Relaxed structures from a DFT study of these cases:
- Si3H8 adsorbed on Si(100)-(2×1), with one H on each dimer atom
- the reaction Si-H* + Si3H8 → Si-SiH3* + SiH3(SiH3) on Si(100)-(2×1), with one H on each dimer atom
- the reaction Si-H* + Si3H8 → Si-SiH2(SiH3)* + SiH4 on Si(100)-(2×1), with one H on each dimer atom
- the reaction Si3H8 → SiH(SiH3)2* + H* (opening one of the surface's Si-Si bonds) on Si(100)-(2×1), with one H on each dimer atom
- the reaction Si-H* + Si3H8 → Si-SiH(SiH3)2* + H2 on Si(100)-(2×1), with one H on each dimer atom

They can include metastable forms and reference structures, such as a clean host or a free molecule. Learned potentials proposed many of the starting structures, and made any amorphous part.

A slab (H32Si59), relaxed in r2SCAN+rVV10 with the first 32 atoms held:
91
Lattice="10.8715 0 0 0 10.8715 0 0 0 32.5" pbc="T T F"
H 0.806 0.806 6.006
H 6.239 0.804 6
H 1.912 1.912 6.006
H 7.35 1.914 6
H 3.524 3.524 6.006
H 8.957 3.522 6
H 4.63 4.63 6.006
H 10.068 4.632 6
H 0.804 6.239 6
H 6.242 6.242 6.006
H 7.348 7.348 6.006
H 1.914 7.35 6
H 3.522 8.957 6
H 8.959 8.959 6.006
H 4.632 10.068 6
H 10.066 10.066 6.006
Si 0 0 6.928
Si 5.436 0 6.928
Si 2.718 2.718 6.928
Si 8.154 2.718 6.928
Si 0 5.436 6.928
Si 5.436 5.436 6.928
Si 2.718 8.154 6.928
Si 8.154 8.154 6.928
Si 4.077 1.359 8.287
Si 9.513 1.359 8.287
Si 1.359 4.077 8.287
Si 6.795 4.077 8.287
Si 4.077 6.795 8.287
Si 9.513 6.795 8.287
Si 1.359 9.513 8.287
Si 6.795 9.513 8.287
Si 8.132 0.023 9.644
Si 5.459 2.696 9.644
Si 10.849 2.742 9.642
Si 8.178 5.413 9.643
Si 2.695 5.46 9.644
Si 0.024 8.13 9.645
Si 5.411 8.177 9.642
Si 2.741 10.848 9.643
Si 1.359 1.359 10.916
Si 4.077 4.079 10.918
Si 6.793 6.795 10.914
Si 9.514 9.513 10.919
Si 6.796 1.359 11.083
Si 9.518 4.081 11.083
Si 1.36 6.795 11.088
Si 4.072 9.507 11.083
Si 0.002 0.001 12.234
Si 2.715 2.72 12.231
Si 5.436 5.438 12.233
Si 8.151 8.153 12.23
Si 8.16 2.723 12.477
Si 0.004 5.437 12.492
Si 2.716 8.15 12.494
Si 5.432 10.867 12.474
Si 9.592 1.292 13.72
Si 4.001 1.429 13.711
Si 1.438 3.998 13.735
Si 6.727 4.155 13.717
Si 4.157 6.716 13.735
Si 9.431 6.871 13.725
Si 6.863 9.435 13.717
Si 1.282 9.591 13.733
Si 2.215 0.511 14.942
Si 4.949 3.204 14.928
Si 3.253 4.902 14.934
Si 7.646 5.943 14.947
Si 5.946 7.648 14.949
Si 10.334 8.685 14.922
Si 8.641 10.384 14.93
Si 0.508 2.209 14.953
H 2.618 0.142 16.331
H 0.129 2.58 16.348
H 5.322 2.828 16.324
H 2.918 5.241 16.35
H 0.195 5.632 16.293
H 8.022 5.56 16.34
H 5.576 8.032 16.343
H 2.569 8.067 16.264
H 10.665 8.332 16.334
H 8.27 10.752 16.328
Si 0.549 6.047 17.678
Si 2.199 7.722 17.667
H 0.382 10.32 18.062
H 10.182 6.539 18.339
H 3.428 7.209 18.336
H 1.031 4.849 18.414
Si 1.474 9.637 18.804
H 2.587 10.601 19.004
H 0.955 9.235 20.137

A slab (H32Si59), relaxed in r2SCAN+rVV10 with the first 32 atoms held:
91
Lattice="10.8715 0 0 0 10.8715 0 0 0 32.5" pbc="T T F"
H 0.806 0.806 6.006
H 6.239 0.804 6
H 1.912 1.912 6.006
H 7.35 1.914 6
H 3.524 3.524 6.006
H 8.957 3.522 6
H 4.63 4.63 6.006
H 10.068 4.632 6
H 0.804 6.239 6
H 6.242 6.242 6.006
H 7.348 7.348 6.006
H 1.914 7.35 6
H 3.522 8.957 6
H 8.959 8.959 6.006
H 4.632 10.068 6
H 10.066 10.066 6.006
Si 0 0 6.928
Si 5.436 0 6.928
Si 2.718 2.718 6.928
Si 8.154 2.718 6.928
Si 0 5.436 6.928
Si 5.436 5.436 6.928
Si 2.718 8.154 6.928
Si 8.154 8.154 6.928
Si 4.077 1.359 8.287
Si 9.513 1.359 8.287
Si 1.359 4.077 8.287
Si 6.795 4.077 8.287
Si 4.077 6.795 8.287
Si 9.513 6.795 8.287
Si 1.359 9.513 8.287
Si 6.795 9.513 8.287
Si 8.131 0.023 9.644
Si 5.458 2.696 9.644
Si 10.849 2.742 9.643
Si 8.179 5.413 9.642
Si 2.694 5.46 9.646
Si 0.024 8.13 9.645
Si 5.412 8.177 9.643
Si 2.741 10.849 9.643
Si 1.36 1.36 10.917
Si 4.076 4.077 10.919
Si 6.796 6.795 10.915
Si 9.513 9.511 10.919
Si 6.793 1.359 11.083
Si 9.518 4.083 11.084
Si 1.358 6.795 11.089
Si 4.071 9.509 11.083
Si 2.716 2.717 12.236
Si 5.439 5.437 12.23
Si 8.153 8.152 12.234
Si 0.003 10.87 12.232
Si 8.157 2.723 12.474
Si 0.002 5.44 12.495
Si 2.714 8.153 12.493
Si 5.43 10.868 12.479
Si 9.588 1.29 13.711
Si 3.997 1.427 13.722
Si 1.436 3.999 13.735
Si 6.726 4.155 13.717
Si 4.159 6.719 13.725
Si 9.433 6.874 13.735
Si 6.862 9.435 13.718
Si 1.28 9.592 13.736
Si 0.502 2.207 14.942
Si 4.949 3.207 14.931
Si 3.256 4.907 14.923
Si 7.643 5.942 14.95
Si 5.943 7.647 14.948
Si 10.337 8.686 14.936
Si 8.641 10.385 14.929
Si 2.209 0.509 14.954
H 2.588 0.139 16.349
H 0.097 2.575 16.331
H 5.32 2.839 16.33
H 2.927 5.264 16.334
H 0.145 5.513 16.265
H 8.015 5.557 16.343
H 2.521 7.951 16.33
H 5.566 8.028 16.341
H 8.269 10.762 16.325
H 10.671 8.343 16.351
Si 0.518 5.837 17.672
Si 2.148 7.532 17.708
H 2.37 3.257 18.01
H 10.158 6.324 18.355
H 3.378 7.051 18.391
H 1.64 8.725 18.435
Si 1.277 3.914 18.774
H 0.181 2.931 18.971
H 1.805 4.302 20.108

A slab (H32Si59), relaxed in r2SCAN+rVV10 with the first 32 atoms held:
91
Lattice="10.8715 0 0 0 10.8715 0 0 0 32.5" pbc="T T F"
H 0.806 0.806 6.006
H 6.239 0.804 6
H 1.912 1.912 6.006
H 7.35 1.914 6
H 3.524 3.524 6.006
H 8.957 3.522 6
H 4.63 4.63 6.006
H 10.068 4.632 6
H 0.804 6.239 6
H 6.242 6.242 6.006
H 7.348 7.348 6.006
H 1.914 7.35 6
H 3.522 8.957 6
H 8.959 8.959 6.006
H 4.632 10.068 6
H 10.066 10.066 6.006
Si 0 0 6.928
Si 5.436 0 6.928
Si 2.718 2.718 6.928
Si 8.154 2.718 6.928
Si 0 5.436 6.928
Si 5.436 5.436 6.928
Si 2.718 8.154 6.928
Si 8.154 8.154 6.928
Si 4.077 1.359 8.287
Si 9.513 1.359 8.287
Si 1.359 4.077 8.287
Si 6.795 4.077 8.287
Si 4.077 6.795 8.287
Si 9.513 6.795 8.287
Si 1.359 9.513 8.287
Si 6.795 9.513 8.287
Si 8.132 0.023 9.644
Si 5.46 2.696 9.643
Si 10.848 2.74 9.644
Si 8.177 5.412 9.643
Si 2.695 5.461 9.644
Si 0.025 8.132 9.644
Si 5.411 8.177 9.644
Si 2.739 10.847 9.644
Si 1.356 1.356 10.919
Si 4.079 4.08 10.915
Si 6.793 6.793 10.915
Si 9.516 9.515 10.92
Si 6.796 1.36 11.083
Si 9.514 4.077 11.083
Si 1.361 6.799 11.086
Si 4.071 9.509 11.085
Si 0 0 12.245
Si 2.72 2.718 12.223
Si 5.434 5.439 12.237
Si 8.155 8.151 12.226
Si 8.156 2.719 12.486
Si 0.001 5.438 12.482
Si 2.715 8.154 12.499
Si 5.434 10.869 12.476
Si 9.588 1.286 13.736
Si 4.002 1.433 13.713
Si 1.439 4 13.713
Si 6.721 4.154 13.723
Si 4.153 6.718 13.739
Si 9.435 6.871 13.722
Si 6.869 9.433 13.71
Si 1.279 9.591 13.746
Si 2.214 0.52 14.944
Si 0.511 2.224 14.945
Si 4.935 3.215 14.936
Si 3.232 4.911 14.937
Si 7.649 5.943 14.944
Si 5.951 7.65 14.944
Si 10.345 8.665 14.948
Si 8.642 10.366 14.94
H 2.618 0.161 16.336
H 0.147 2.631 16.334
H 5.308 2.835 16.331
H 2.85 5.249 16.339
H 8.029 5.567 16.338
H 5.595 8.043 16.338
H 10.696 8.275 16.347
H 8.233 10.734 16.327
H 2.635 8.115 16.367
H 10.82 0.109 17.16
Si 2.53 7.767 17.809
H 1.429 6.785 17.98
H 3.802 7.129 18.234
Si 10.866 10.581 18.59
H 9.796 9.577 18.824
H 3.149 10.678 18.936
Si 2.079 9.659 19.107
H 10.586 0.911 19.418
H 2.068 9.247 20.539

A slab (H32Si59), relaxed in r2SCAN+rVV10 with the first 32 atoms held:
91
Lattice="10.8715 0 0 0 10.8715 0 0 0 32.5" pbc="T T F"
H 0.806 0.806 6.006
H 6.239 0.804 6
H 1.912 1.912 6.006
H 7.35 1.914 6
H 3.524 3.524 6.006
H 8.957 3.522 6
H 4.63 4.63 6.006
H 10.068 4.632 6
H 0.804 6.239 6
H 6.242 6.242 6.006
H 7.348 7.348 6.006
H 1.914 7.35 6
H 3.522 8.957 6
H 8.959 8.959 6.006
H 4.632 10.068 6
H 10.066 10.066 6.006
Si 0 0 6.928
Si 5.436 0 6.928
Si 2.718 2.718 6.928
Si 8.154 2.718 6.928
Si 0 5.436 6.928
Si 5.436 5.436 6.928
Si 2.718 8.154 6.928
Si 8.154 8.154 6.928
Si 4.077 1.359 8.287
Si 9.513 1.359 8.287
Si 1.359 4.077 8.287
Si 6.795 4.077 8.287
Si 4.077 6.795 8.287
Si 9.513 6.795 8.287
Si 1.359 9.513 8.287
Si 6.795 9.513 8.287
Si 8.13 0.023 9.643
Si 5.459 2.694 9.643
Si 10.849 2.74 9.644
Si 8.177 5.413 9.644
Si 2.696 5.46 9.642
Si 0.025 8.131 9.643
Si 5.412 8.177 9.645
Si 2.742 10.848 9.646
Si 1.36 1.358 10.92
Si 4.078 4.078 10.915
Si 6.794 6.795 10.919
Si 9.513 9.513 10.917
Si 6.791 1.354 11.083
Si 9.513 4.076 11.083
Si 1.365 6.799 11.083
Si 4.077 9.512 11.089
Si 2.719 2.721 12.231
Si 5.434 5.435 12.234
Si 8.153 8.156 12.233
Si -0.001 10.87 12.235
Si 8.149 2.712 12.478
Si 0.005 5.439 12.475
Si 2.722 8.155 12.494
Si 5.435 10.868 12.494
Si 9.581 1.28 13.721
Si 4.001 1.441 13.728
Si 1.437 4.009 13.718
Si 6.717 4.144 13.718
Si 4.156 6.715 13.735
Si 9.443 6.87 13.712
Si 6.874 9.434 13.737
Si 1.282 9.589 13.734
Si 2.188 0.536 14.925
Si 0.488 2.23 14.931
Si 4.929 3.227 14.95
Si 3.224 4.927 14.95
Si 7.668 5.922 14.929
Si 5.97 7.618 14.936
Si 10.362 8.657 14.943
Si 8.663 10.364 14.954
H 2.538 0.203 16.337
H 0.12 2.6 16.33
H 5.312 2.851 16.343
H 2.837 5.302 16.342
H 8.045 5.549 16.325
H 2.804 8.295 16.268
H 10.732 8.255 16.332
H 5.245 10.672 16.317
H 8.293 10.743 16.349
H 5.633 7.953 16.352
Si 3.152 8.657 17.672
Si 4.823 10.309 17.697
H 0.563 10.479 18.089
H 3.667 7.424 18.331
H 4.326 0.67 18.363
H 6.018 9.825 18.436
Si 1.241 9.377 18.818
H 0.274 8.266 19.009
H 1.648 9.88 20.156

A slab (H32Si59), relaxed in r2SCAN+rVV10 with the first 32 atoms held:
91
Lattice="10.8715 0 0 0 10.8715 0 0 0 32.5" pbc="T T F"
H 0.806 0.806 6.006
H 6.239 0.804 6
H 1.912 1.912 6.006
H 7.35 1.914 6
H 3.524 3.524 6.006
H 8.957 3.522 6
H 4.63 4.63 6.006
H 10.068 4.632 6
H 0.804 6.239 6
H 6.242 6.242 6.006
H 7.348 7.348 6.006
H 1.914 7.35 6
H 3.522 8.957 6
H 8.959 8.959 6.006
H 4.632 10.068 6
H 10.066 10.066 6.006
Si 0 0 6.928
Si 5.436 0 6.928
Si 2.718 2.718 6.928
Si 8.154 2.718 6.928
Si 0 5.436 6.928
Si 5.436 5.436 6.928
Si 2.718 8.154 6.928
Si 8.154 8.154 6.928
Si 4.077 1.359 8.287
Si 9.513 1.359 8.287
Si 1.359 4.077 8.287
Si 6.795 4.077 8.287
Si 4.077 6.795 8.287
Si 9.513 6.795 8.287
Si 1.359 9.513 8.287
Si 6.795 9.513 8.287
Si 8.129 0.024 9.644
Si 5.459 2.693 9.644
Si 10.849 2.741 9.643
Si 8.177 5.414 9.643
Si 2.695 5.458 9.644
Si 0.022 8.131 9.644
Si 5.413 8.179 9.643
Si 2.743 10.849 9.643
Si 1.362 1.36 10.916
Si 4.076 4.074 10.917
Si 6.796 6.798 10.917
Si 9.51 9.512 10.917
Si 6.794 1.358 11.086
Si 9.512 4.076 11.083
Si 1.357 6.793 11.083
Si 4.081 9.516 11.085
Si 0 0.001 12.225
Si 2.72 2.716 12.238
Si 5.436 5.435 12.225
Si 8.151 8.156 12.238
Si 5.438 0.002 12.494
Si 8.153 2.718 12.484
Si 10.87 5.434 12.485
Si 2.719 8.155 12.476
Si 9.593 1.282 13.72
Si 4.002 1.437 13.738
Si 1.433 4 13.726
Si 6.718 4.157 13.721
Si 4.152 6.718 13.712
Si 9.435 6.869 13.726
Si 6.872 9.439 13.738
Si 1.283 9.588 13.713
Si 2.204 0.502 14.937
Si 0.506 2.209 14.946
Si 4.924 3.242 14.941
Si 3.22 4.938 14.939
Si 7.644 5.942 14.946
Si 5.937 7.64 14.937
Si 10.374 8.656 14.939
Si 8.678 10.36 14.94
H 2.564 0.094 16.327
H 0.126 2.581 16.341
H 5.308 2.898 16.34
H 2.848 5.321 16.333
H 8.017 5.563 16.342
H 5.527 7.999 16.327
H 10.756 8.284 16.334
H 8.336 10.747 16.339
H 5.436 10.866 16.332
Si 5.727 0.275 17.767
H 6.773 1.332 17.822
H 3.192 2.201 18.112
H 7.664 8.613 18.063
Si 3.807 1.067 18.849
Si 6.546 9.227 18.827
H 5.471 8.216 18.99
H 2.799 10.858 18.988
H 4.184 1.534 20.209
H 7.045 9.602 20.176

A slab (H32Si59), relaxed in r2SCAN+rVV10 with the first 32 atoms held:
91
Lattice="10.8715 0 0 0 10.8715 0 0 0 32.5" pbc="T T F"
H 0.806 0.806 6.006
H 6.239 0.804 6
H 1.912 1.912 6.006
H 7.35 1.914 6
H 3.524 3.524 6.006
H 8.957 3.522 6
H 4.63 4.63 6.006
H 10.068 4.632 6
H 0.804 6.239 6
H 6.242 6.242 6.006
H 7.348 7.348 6.006
H 1.914 7.35 6
H 3.522 8.957 6
H 8.959 8.959 6.006
H 4.632 10.068 6
H 10.066 10.066 6.006
Si 0 0 6.928
Si 5.436 0 6.928
Si 2.718 2.718 6.928
Si 8.154 2.718 6.928
Si 0 5.436 6.928
Si 5.436 5.436 6.928
Si 2.718 8.154 6.928
Si 8.154 8.154 6.928
Si 4.077 1.359 8.287
Si 9.513 1.359 8.287
Si 1.359 4.077 8.287
Si 6.795 4.077 8.287
Si 4.077 6.795 8.287
Si 9.513 6.795 8.287
Si 1.359 9.513 8.287
Si 6.795 9.513 8.287
Si 8.13 0.024 9.646
Si 5.459 2.694 9.644
Si 10.848 2.741 9.643
Si 8.177 5.413 9.642
Si 2.695 5.458 9.644
Si 0.022 8.131 9.644
Si 5.414 8.178 9.643
Si 2.743 10.849 9.642
Si 1.361 1.36 10.914
Si 4.078 4.075 10.919
Si 6.795 6.795 10.917
Si 9.512 9.513 10.92
Si 6.794 1.36 11.088
Si 9.507 4.073 11.083
Si 1.358 6.795 11.083
Si 4.082 9.518 11.083
Si 0.004 0.001 12.23
Si 2.718 2.716 12.234
Si 5.439 5.434 12.232
Si 8.152 8.153 12.235
Si 5.437 0.004 12.494
Si 8.15 2.718 12.493
Si 10.866 5.432 12.478
Si 2.721 8.159 12.475
Si 9.595 1.284 13.724
Si 3.997 1.438 13.736
Si 1.427 4 13.718
Si 6.715 4.156 13.738
Si 4.153 6.725 13.711
Si 9.433 6.863 13.722
Si 6.872 9.435 13.734
Si 1.291 9.591 13.718
Si 0.508 2.212 14.948
Si 4.901 3.252 14.938
Si 3.205 4.951 14.929
Si 5.938 7.643 14.943
Si 10.384 8.642 14.931
Si 8.692 10.343 14.92
Si 2.209 0.506 14.95
Si 7.645 5.946 14.954
H 2.581 0.124 16.345
H 5.575 0.072 16.294
H 7.949 2.511 16.287
H 0.131 2.593 16.341
H 2.831 5.332 16.323
H 5.532 8.01 16.332
H 10.752 8.276 16.331
H 8.364 10.699 16.332
H 5.233 2.909 16.353
H 8.024 5.576 16.35
Si 5.985 0.401 17.69
Si 7.611 2.1 17.677
H 7.82 8.67 17.98
H 8.86 1.625 18.33
H 4.772 0.888 18.405
H 7.122 3.296 18.411
Si 6.766 9.35 18.778
H 5.663 8.387 19.026
H 7.35 9.745 20.087

A slab (H32Si59), relaxed in r2SCAN+rVV10 with the first 32 atoms held:
91
Lattice="10.8715 0 0 0 10.8715 0 0 0 32.5" pbc="T T F"
H 0.806 0.806 6.005
H 6.239 0.804 6
H 1.912 1.912 6.005
H 7.35 1.914 6
H 3.524 3.524 6.005
H 8.957 3.522 6
H 4.63 4.63 6.005
H 10.068 4.632 6
H 0.804 6.239 6
H 6.242 6.242 6.005
H 7.348 7.348 6.005
H 1.914 7.35 6
H 3.522 8.957 6
H 8.959 8.959 6.005
H 4.632 10.068 6
H 10.066 10.066 6.005
Si 0 0 6.928
Si 5.436 0 6.928
Si 2.718 2.718 6.928
Si 8.154 2.718 6.928
Si 0 5.436 6.928
Si 5.436 5.436 6.928
Si 2.718 8.154 6.928
Si 8.154 8.154 6.928
Si 4.077 1.359 8.287
Si 9.513 1.359 8.287
Si 1.359 4.077 8.287
Si 6.795 4.077 8.287
Si 4.077 6.795 8.287
Si 9.513 6.795 8.287
Si 1.359 9.513 8.287
Si 6.795 9.513 8.287
Si 2.731 0.001 9.641
Si 8.132 0.022 9.641
Si 5.461 2.693 9.646
Si 10.864 2.736 9.644
Si 8.16 5.42 9.647
Si 2.692 5.461 9.646
Si 0.025 8.128 9.643
Si 5.42 8.158 9.641
Si 4.076 4.077 10.918
Si 9.514 9.51 10.913
Si 1.381 1.389 10.962
Si 9.517 4.08 11.048
Si 6.766 6.769 10.962
Si 4.075 9.515 11.028
Si 6.8 1.357 11.082
Si 1.358 6.793 11.09
Si 0.003 0.002 12.229
Si 8.154 8.145 12.23
Si 2.76 2.756 12.301
Si 5.391 5.397 12.301
Si 2.729 8.191 12.443
Si 5.432 10.833 12.438
Si 8.182 2.728 12.453
Si 10.854 5.418 12.47
Si 9.593 1.287 13.714
Si 4.028 1.371 13.711
Si 6.754 4.122 13.731
Si 4.122 6.774 13.727
Si 9.433 6.863 13.722
Si 6.871 9.432 13.709
Si 1.281 9.586 13.715
Si 1.415 4.02 13.762
Si 2.215 0.49 14.942
Si 5.944 7.655 14.945
Si 10.353 8.666 14.928
Si 8.655 10.371 14.926
Si 0.508 2.196 14.953
Si 5.454 2.667 15.036
Si 7.644 5.941 14.95
Si 2.551 5.634 15.059
H 1.465 6.658 15.221
H 6.364 1.767 15.804
H 4.644 3.42 16.03
H 2.589 0.104 16.334
H 0.113 2.55 16.348
H 8.024 5.578 16.348
H 5.588 8.049 16.341
H 10.711 8.312 16.332
H 8.281 10.741 16.323
Si 3.317 5.428 17.271
H 4.807 5.408 17.297
H 2.833 8.561 17.287
H 2.725 2.328 17.779
Si 2.588 7.436 18.227
Si 2.473 3.614 18.477
H 1.127 7.351 18.485
H 1.008 3.786 18.652
H 3.284 7.722 19.509
H 3.109 3.562 19.819

A slab (H28Si58), relaxed in r2SCAN+rVV10 with the first 32 atoms held:
86
Lattice="10.8715 0 0 0 10.8715 0 0 0 32.5" pbc="T T F"
H 0.806 0.806 6.006
H 6.239 0.804 6
H 1.912 1.912 6.006
H 7.35 1.914 6
H 3.524 3.524 6.006
H 8.957 3.522 6
H 4.63 4.63 6.006
H 10.068 4.632 6
H 0.804 6.239 6
H 6.242 6.242 6.006
H 7.348 7.348 6.006
H 1.914 7.35 6
H 3.522 8.957 6
H 8.959 8.959 6.006
H 4.632 10.068 6
H 10.066 10.066 6.006
Si 0 0 6.928
Si 5.436 0 6.928
Si 2.718 2.718 6.928
Si 8.154 2.718 6.928
Si 0 5.436 6.928
Si 5.436 5.436 6.928
Si 2.718 8.154 6.928
Si 8.154 8.154 6.928
Si 4.077 1.359 8.287
Si 9.513 1.359 8.287
Si 1.359 4.077 8.287
Si 6.795 4.077 8.287
Si 4.077 6.795 8.287
Si 9.513 6.795 8.287
Si 1.359 9.513 8.287
Si 6.795 9.513 8.287
Si 8.132 0.022 9.645
Si 5.459 2.695 9.644
Si 10.848 2.743 9.643
Si 8.178 5.414 9.641
Si 2.694 5.46 9.646
Si 0.024 8.13 9.646
Si 5.412 8.177 9.644
Si 2.741 10.848 9.641
Si 1.36 1.358 10.913
Si 4.077 4.078 10.919
Si 6.798 6.795 10.916
Si 9.514 9.511 10.923
Si 6.795 1.359 11.083
Si 9.516 4.085 11.082
Si 1.358 6.795 11.09
Si 4.07 9.509 11.082
Si 0.005 0.001 12.233
Si 2.717 2.715 12.229
Si 5.438 5.438 12.232
Si 8.157 8.148 12.238
Si 8.158 2.725 12.475
Si 0.001 5.439 12.496
Si 2.714 8.153 12.495
Si 5.429 10.867 12.474
Si 9.593 1.294 13.713
Si 3.999 1.428 13.718
Si 1.437 3.995 13.726
Si 6.725 4.155 13.719
Si 4.156 6.716 13.73
Si 9.436 6.874 13.747
Si 6.859 9.431 13.713
Si 1.278 9.593 13.738
Si 0.507 2.21 14.949
Si 4.943 3.21 14.929
Si 3.243 4.907 14.929
Si 8.644 10.379 14.907
Si 2.214 0.51 14.951
Si 7.642 5.94 14.954
Si 5.943 7.647 14.95
Si 10.35 8.679 14.964
H 2.6 0.135 16.344
H 0.125 2.589 16.342
H 5.316 2.836 16.326
H 2.888 5.252 16.332
H 8.013 5.555 16.348
H 5.567 8.032 16.343
H 8.27 10.754 16.304
Si 10.626 8.52 17.284
H 2.729 7.458 17.614
H 0.025 9.917 17.732
H 9.301 8.13 17.848
H 1.083 5.711 17.942
Si 1.4 7.139 18.195
H 1.459 7.359 19.664

A slab (H28Si58), relaxed in r2SCAN+rVV10 with the first 32 atoms held:
86
Lattice="10.8715 0 0 0 10.8715 0 0 0 32.5" pbc="T T F"
H 0.806 0.806 6.006
H 6.239 0.804 6
H 1.912 1.912 6.006
H 7.35 1.914 6
H 3.524 3.524 6.006
H 8.957 3.522 6
H 4.63 4.63 6.006
H 10.068 4.632 6
H 0.804 6.239 6
H 6.242 6.242 6.006
H 7.348 7.348 6.006
H 1.914 7.35 6
H 3.522 8.957 6
H 8.959 8.959 6.006
H 4.632 10.068 6
H 10.066 10.066 6.006
Si 0 0 6.928
Si 5.436 0 6.928
Si 2.718 2.718 6.928
Si 8.154 2.718 6.928
Si 0 5.436 6.928
Si 5.436 5.436 6.928
Si 2.718 8.154 6.928
Si 8.154 8.154 6.928
Si 4.077 1.359 8.287
Si 9.513 1.359 8.287
Si 1.359 4.077 8.287
Si 6.795 4.077 8.287
Si 4.077 6.795 8.287
Si 9.513 6.795 8.287
Si 1.359 9.513 8.287
Si 6.795 9.513 8.287
Si 8.131 0.024 9.642
Si 5.459 2.695 9.644
Si 10.849 2.74 9.644
Si 8.177 5.412 9.644
Si 2.696 5.46 9.643
Si 0.026 8.131 9.643
Si 5.409 8.178 9.642
Si 2.742 10.848 9.646
Si 1.359 1.358 10.92
Si 4.077 4.079 10.917
Si 6.788 6.794 10.912
Si 9.515 9.514 10.913
Si 6.795 1.358 11.083
Si 9.513 4.075 11.084
Si 1.365 6.797 11.084
Si 4.077 9.512 11.088
Si 2.718 2.721 12.231
Si 5.434 5.438 12.236
Si 8.148 8.157 12.217
Si 0.001 10.866 12.237
Si 5.439 -0.001 12.487
Si 8.155 2.713 12.485
Si 0.004 5.438 12.478
Si 2.721 8.154 12.495
Si 9.59 1.277 13.728
Si 4.001 1.439 13.721
Si 1.436 4.005 13.723
Si 6.721 4.151 13.721
Si 4.159 6.72 13.739
Si 9.435 6.88 13.696
Si 6.879 9.433 13.723
Si 1.28 9.585 13.735
Si 2.207 0.518 14.937
Si 0.505 2.218 14.94
Si 4.931 3.224 14.943
Si 3.227 4.926 14.946
Si 7.664 5.939 14.929
Si 5.964 7.639 14.945
Si 8.671 10.353 14.949
Si 10.369 8.639 14.96
H 2.586 0.169 16.337
H 0.13 2.594 16.336
H 5.309 2.844 16.337
H 2.843 5.291 16.343
H 8.046 5.563 16.322
H 5.623 8.014 16.348
H 8.287 10.729 16.343
H 3.099 8.245 16.423
H 10.754 6.287 16.986
Si 0.055 7.766 17.073
Si 2.277 8.204 17.662
H 9.995 8.263 18.122
H 2.403 9.509 18.357
H 2.811 7.136 18.547

A slab (H30Si59), relaxed in r2SCAN+rVV10 with the first 32 atoms held:
89
Lattice="10.8715 0 0 0 10.8715 0 0 0 32.5" pbc="T T F"
H 0.806 0.806 6.006
H 6.239 0.804 6
H 1.912 1.912 6.006
H 7.35 1.914 6
H 3.524 3.524 6.006
H 8.957 3.522 6
H 4.63 4.63 6.006
H 10.068 4.632 6
H 0.804 6.239 6
H 6.242 6.242 6.006
H 7.348 7.348 6.006
H 1.914 7.35 6
H 3.522 8.957 6
H 8.959 8.959 6.006
H 4.632 10.068 6
H 10.066 10.066 6.006
Si 0 0 6.928
Si 5.436 0 6.928
Si 2.718 2.718 6.928
Si 8.154 2.718 6.928
Si 0 5.436 6.928
Si 5.436 5.436 6.928
Si 2.718 8.154 6.928
Si 8.154 8.154 6.928
Si 4.077 1.359 8.287
Si 9.513 1.359 8.287
Si 1.359 4.077 8.287
Si 6.795 4.077 8.287
Si 4.077 6.795 8.287
Si 9.513 6.795 8.287
Si 1.359 9.513 8.287
Si 6.795 9.513 8.287
Si 8.132 0.024 9.644
Si 5.459 2.695 9.642
Si 10.849 2.742 9.645
Si 8.176 5.412 9.642
Si 2.695 5.459 9.645
Si 0.027 8.128 9.64
Si 5.411 8.178 9.643
Si 2.739 10.848 9.643
Si 1.358 1.356 10.919
Si 4.077 4.077 10.921
Si 6.794 6.794 10.913
Si 9.521 9.514 10.911
Si 6.794 1.362 11.085
Si 9.512 4.078 11.083
Si 1.357 6.795 11.087
Si 4.073 9.511 11.084
Si 2.719 2.715 12.233
Si 5.435 5.44 12.236
Si 8.163 8.151 12.216
Si 0.002 10.87 12.237
Si 8.152 2.723 12.487
Si 10.868 5.436 12.489
Si 2.712 8.155 12.491
Si 5.432 10.87 12.478
Si 9.587 1.283 13.723
Si 4 1.429 13.727
Si 1.434 3.997 13.724
Si 6.715 4.159 13.729
Si 4.15 6.722 13.729
Si 9.429 6.875 13.727
Si 6.877 9.428 13.694
Si 1.276 9.586 13.74
Si 0.504 2.209 14.946
Si 4.929 3.219 14.944
Si 3.227 4.92 14.94
Si 7.631 5.958 14.948
Si 5.931 7.671 14.948
Si 10.346 8.668 14.95
Si 8.644 10.368 14.934
Si 2.209 0.507 14.951
H 2.588 0.139 16.348
H 0.126 2.589 16.339
H 5.303 2.847 16.341
H 2.851 5.276 16.339
H 8.014 5.581 16.343
H 8.258 10.751 16.325
H 10.697 8.295 16.351
H 2.322 8.03 16.603
H 5.449 10.093 16.835
Si 5.403 8.613 17.035
Si 3.246 8.082 17.767
H 8.394 8.235 18.017
H 3.229 6.761 18.446
Si 7.04 8.017 18.591
H 2.758 9.115 18.719
H 6.896 6.576 18.923
H 6.915 8.81 19.841
